Relaxed structures: Fm-3m Co2FeAl(111) on P63/mmc MoSe2(0001)

3 cells of Co2FeAl(111) on 4 of MoSe2(0001), with [11-2] along [11-20]; the film is strained by −4.2% and −4.2% in the plane and +4.7% along its normal. The learned potential PET-MAD placed the film on the substrate, for up to three pairs of terminations. DFT then relaxed up to 6 Å on each side of the interface, with the rest of the substrate held and the rest of the film rigid, and the same atoms of each slab alone.

The strained slab of Fm-3m Co2FeAl(111) alone (12 Al, 24 Co and 12 Fe atoms), relaxed in r2SCAN+rVV10:
48
Lattice="6.6199 0 0 -3.31 5.733 0 0 0 25.92" pbc="T T F"
Co 2.721 0.874 6.737
Co -0.589 2.953 6.736
Co 2.866 4.78 6.736
Fe 4.976 0.958 7.596
Fe 1.666 2.869 7.596
Fe -1.644 4.78 7.668
Co 0.554 0.973 8.32
Co 3.863 2.853 8.32
Co 0.58 4.78 8.32
Al 2.763 0.948 9.199
Al -0.546 2.878 9.199
Al 2.78 4.78 9.199
Co 4.976 0.958 10.042
Co 1.666 2.869 10.042
Co -1.644 4.78 10.089
Fe 0.56 0.962 10.881
Fe 3.87 2.865 10.881
Fe 0.567 4.78 10.881
Co 2.77 0.959 11.701
Co -0.54 2.87 11.701
Co 2.77 4.781 11.701
Al 4.977 0.96 12.534
Al 1.667 2.871 12.534
Al -1.643 4.782 12.534
Co 0.563 0.96 13.386
Co 3.873 2.871 13.386
Co 0.563 4.782 13.386
Fe 2.77 0.96 14.239
Fe -0.54 2.871 14.239
Fe 2.77 4.782 14.239
Co 4.977 0.96 15.091
Co 1.667 2.871 15.091
Co -1.643 4.782 15.091
Al 0.563 0.96 15.944
Al 3.873 2.871 15.944
Al 0.563 4.782 15.944
Co 2.77 0.96 16.796
Co -0.54 2.871 16.796
Co 2.77 4.782 16.796
Fe 4.977 0.96 17.649
Fe 1.667 2.871 17.649
Fe -1.643 4.782 17.649
Co 0.563 0.96 18.501
Co 3.873 2.871 18.501
Co 0.563 4.782 18.501
Al 2.77 0.96 19.354
Al -0.54 2.871 19.354
Al 2.77 4.782 19.354

The interface (12 Al, 24 Co, 12 Fe, 16 Mo and 32 Se atoms), relaxed in r2SCAN+rVV10:
96
Lattice="6.6199 0 0 -3.31 5.733 0 0 0 51.2" pbc="T T F"
Se 1.66 0.955 6.667
Se 4.97 0.955 6.667
Se 0.005 3.822 6.667
Se 3.315 3.822 6.667
Mo 0.003 1.91 8.321
Mo 3.313 1.91 8.321
Mo -1.652 4.777 8.321
Mo 1.658 4.777 8.321
Se 1.657 0.954 9.97
Se 4.967 0.954 9.97
Se 0.002 3.821 9.97
Se 3.312 3.821 9.97
Se 0 1.911 13.255
Se 3.31 1.911 13.255
Se -1.655 4.777 13.255
Se 1.655 4.777 13.255
Mo 1.655 0.956 14.914
Mo 4.965 0.956 14.914
Mo 0 3.822 14.914
Mo 3.31 3.822 14.914
Se 0 1.911 16.573
Se 3.31 1.911 16.573
Se -1.655 4.777 16.573
Se 1.655 4.777 16.573
Se 1.655 0.956 19.818
Se 4.965 0.956 19.818
Se 0 3.822 19.818
Se 3.31 3.822 19.818
Mo 0 1.911 21.477
Mo 3.31 1.911 21.477
Mo -1.655 4.777 21.477
Mo 1.655 4.777 21.477
Se 1.655 0.956 23.136
Se 4.965 0.956 23.136
Se 0 3.822 23.136
Se 3.31 3.822 23.136
Se -0.003 1.929 26.353
Se 3.315 1.907 26.372
Se -1.643 4.814 26.372
Se 1.63 4.8 26.372
Mo 1.614 1.008 28.037
Mo 5.011 0.99 28.037
Mo -0.013 3.791 28.036
Mo 3.307 3.841 27.984
Se 3.318 1.945 29.645
Se -1.676 4.798 29.645
Se 1.659 4.779 29.645
Se -0.003 1.93 29.9
Fe 4.268 1.955 31.899
Fe 1.179 3.971 31.901
Fe -2.147 5.638 31.897
Co -0.004 1.942 32.346
Co 3.306 0.033 32.74
Co 3.307 3.856 32.765
Al 5.546 0.095 33.43
Al 2.133 1.943 33.429
Al -1.069 3.796 33.429
Co 1.109 0.022 34.31
Co 4.396 1.945 34.311
Co 1.107 3.87 34.312
Fe 3.307 0.035 35.182
Fe -0.003 1.945 35.157
Fe 3.308 3.857 35.185
Co 5.518 0.043 35.972
Co 2.196 1.947 35.971
Co -1.102 3.85 35.971
Al 1.103 0.034 36.834
Al 4.407 1.948 36.834
Al 1.103 3.861 36.835
Co 3.308 0.037 37.651
Co -0.002 1.948 37.651
Co 3.308 3.86 37.651
Fe 5.515 0.037 38.504
Fe 2.205 1.948 38.504
Fe -1.105 3.86 38.504
Co 1.102 0.037 39.356
Co 4.411 1.948 39.356
Co 1.102 3.86 39.356
Al 3.308 0.037 40.209
Al -0.002 1.948 40.209
Al 3.308 3.86 40.209
Co 5.515 0.037 41.061
Co 2.205 1.948 41.061
Co -1.105 3.86 41.061
Fe 1.102 0.037 41.913
Fe 4.411 1.948 41.913
Fe 1.102 3.86 41.913
Co 3.308 0.037 42.766
Co -0.002 1.948 42.766
Co 3.308 3.86 42.766
Al 5.515 0.037 43.618
Al 2.205 1.948 43.618
Al -1.105 3.86 43.618
Co 1.102 0.037 44.471
Co 4.411 1.948 44.471
Co 1.102 3.86 44.471

The strained slab of Fm-3m Co2FeAl(111) alone (12 Al, 24 Co and 12 Fe atoms), relaxed in r2SCAN+rVV10:
48
Lattice="6.6199 0 0 -3.31 5.733 0 0 0 25.92" pbc="T T F"
Fe 1.097 0.044 6.775
Fe 4.407 1.955 6.775
Fe 1.097 3.866 6.775
Co 3.304 0.044 7.537
Co -0.006 1.955 7.537
Co 3.304 3.866 7.537
Al 5.511 0.044 8.348
Al 2.201 1.955 8.348
Al -1.109 3.866 8.348
Co 1.098 0.044 9.198
Co 4.408 1.955 9.198
Co 1.098 3.866 9.198
Fe 3.304 0.044 10.056
Fe -0.006 1.955 10.056
Fe 3.304 3.866 10.056
Co 5.511 0.045 10.862
Co 2.201 1.956 10.862
Co -1.109 3.867 10.862
Al 1.098 0.045 11.721
Al 4.408 1.956 11.721
Al 1.098 3.867 11.721
Co 3.305 0.046 12.534
Co -0.005 1.957 12.534
Co 3.305 3.868 12.534
Fe 5.512 0.046 13.386
Fe 2.202 1.957 13.386
Fe -1.108 3.868 13.386
Co 1.098 0.046 14.239
Co 4.408 1.957 14.239
Co 1.098 3.868 14.239
Al 3.305 0.046 15.091
Al -0.005 1.957 15.091
Al 3.305 3.868 15.091
Co 5.512 0.046 15.944
Co 2.202 1.957 15.944
Co -1.108 3.868 15.944
Fe 1.098 0.046 16.796
Fe 4.408 1.957 16.796
Fe 1.098 3.868 16.796
Co 3.305 0.046 17.649
Co -0.005 1.957 17.649
Co 3.305 3.868 17.649
Al 5.512 0.046 18.501
Al 2.202 1.957 18.501
Al -1.108 3.868 18.501
Co 1.098 0.046 19.354
Co 4.408 1.957 19.354
Co 1.098 3.868 19.354

The interface (12 Al, 24 Co, 12 Fe, 16 Mo and 32 Se atoms), relaxed in r2SCAN+rVV10:
96
Lattice="6.6199 0 0 -3.31 5.733 0 0 0 51.84" pbc="T T F"
Se 1.66 0.955 6.773
Se 4.97 0.955 6.773
Se 0.005 3.822 6.773
Se 3.315 3.822 6.773
Mo 0.003 1.91 8.428
Mo 3.313 1.91 8.428
Mo -1.652 4.777 8.428
Mo 1.658 4.777 8.428
Se 1.657 0.954 10.076
Se 4.967 0.954 10.076
Se 0.002 3.821 10.076
Se 3.312 3.821 10.076
Se 0 1.911 13.361
Se 3.31 1.911 13.361
Se -1.655 4.777 13.361
Se 1.655 4.777 13.361
Mo 1.655 0.956 15.021
Mo 4.965 0.956 15.021
Mo 0 3.822 15.021
Mo 3.31 3.822 15.021
Se 0 1.911 16.68
Se 3.31 1.911 16.68
Se -1.655 4.777 16.68
Se 1.655 4.777 16.68
Se 1.655 0.956 19.924
Se 4.965 0.956 19.924
Se 0 3.822 19.924
Se 3.31 3.822 19.924
Mo 0 1.911 21.584
Mo 3.31 1.911 21.584
Mo -1.655 4.777 21.584
Mo 1.655 4.777 21.584
Se 1.655 0.956 23.243
Se 4.965 0.956 23.243
Se 0 3.822 23.243
Se 3.31 3.822 23.243
Se 0 1.907 26.463
Se 3.314 1.903 26.481
Se -1.655 4.778 26.481
Se 1.65 4.771 26.481
Mo 1.643 0.962 28.131
Mo 4.98 0.955 28.131
Mo -0.003 3.803 28.131
Mo 3.309 3.818 28.131
Se 0 1.907 29.811
Se 3.333 1.912 29.799
Se -1.673 4.789 29.799
Se 1.649 4.75 29.799
Al 4.311 1.905 32.358
Al 1.149 3.886 32.359
Al -2.172 5.635 32.358
Co -0.007 1.898 33.164
Co 3.303 3.81 33.336
Co -0.006 5.721 33.321
Fe 5.521 0.01 33.904
Fe 2.173 1.896 33.903
Fe -1.096 3.787 33.903
Co 4.395 1.898 34.844
Co 1.102 3.818 34.844
Co -2.208 5.71 34.844
Al -0.007 1.898 35.639
Al 3.303 3.809 35.701
Al -0.007 5.72 35.695
Co 2.192 1.898 36.503
Co -1.106 3.803 36.503
Co 2.204 5.728 36.503
Fe 4.406 1.898 37.321
Fe 1.096 3.809 37.321
Fe -2.213 5.72 37.321
Co -0.007 1.898 38.146
Co 3.303 3.809 38.146
Co -0.007 5.72 38.146
Al 2.2 1.898 38.998
Al -1.11 3.809 38.998
Al 2.2 5.72 38.998
Co 4.406 1.898 39.851
Co 1.096 3.809 39.851
Co -2.213 5.72 39.851
Fe -0.007 1.898 40.703
Fe 3.303 3.809 40.703
Fe -0.007 5.72 40.703
Co 2.2 1.898 41.556
Co -1.11 3.809 41.556
Co 2.2 5.72 41.556
Al 4.406 1.898 42.408
Al 1.096 3.809 42.408
Al -2.213 5.72 42.408
Co -0.007 1.898 43.261
Co 3.303 3.809 43.261
Co -0.007 5.72 43.261
Fe 2.2 1.898 44.113
Fe -1.11 3.809 44.113
Fe 2.2 5.72 44.113
Co 4.406 1.898 44.966
Co 1.096 3.809 44.966
Co -2.213 5.72 44.966

The strained slab of Fm-3m Co2FeAl(111) alone (12 Al, 24 Co and 12 Fe atoms), relaxed in r2SCAN+rVV10:
48
Lattice="6.6199 0 0 -3.31 5.733 0 0 0 25.92" pbc="T T F"
Al 4.405 1.898 6.775
Al 1.096 3.809 6.775
Al -2.214 5.72 6.775
Co -0.007 1.899 7.665
Co 3.303 3.81 7.665
Co -0.007 5.721 7.665
Fe 2.199 1.898 8.275
Fe -1.111 3.809 8.275
Fe 2.199 5.72 8.275
Co 4.406 1.898 9.24
Co 1.096 3.809 9.24
Co -2.214 5.72 9.24
Al -0.007 1.899 10.063
Al 3.303 3.81 10.063
Al -0.007 5.721 10.063
Co 2.2 1.899 10.891
Co -1.11 3.81 10.891
Co 2.2 5.721 10.891
Fe 4.406 1.898 11.708
Fe 1.096 3.809 11.708
Fe -2.214 5.72 11.708
Co -0.008 1.898 12.534
Co 3.302 3.809 12.534
Co -0.008 5.72 12.534
Al 2.199 1.898 13.386
Al -1.111 3.809 13.386
Al 2.199 5.72 13.386
Co 4.406 1.898 14.239
Co 1.096 3.809 14.239
Co -2.214 5.72 14.239
Fe -0.008 1.898 15.091
Fe 3.302 3.809 15.091
Fe -0.008 5.72 15.091
Co 2.199 1.898 15.944
Co -1.111 3.809 15.944
Co 2.199 5.72 15.944
Al 4.406 1.898 16.796
Al 1.096 3.809 16.796
Al -2.214 5.72 16.796
Co -0.008 1.898 17.649
Co 3.302 3.809 17.649
Co -0.008 5.72 17.649
Fe 2.199 1.898 18.501
Fe -1.111 3.809 18.501
Fe 2.199 5.72 18.501
Co 4.406 1.898 19.354
Co 1.096 3.809 19.354
Co -2.214 5.72 19.354
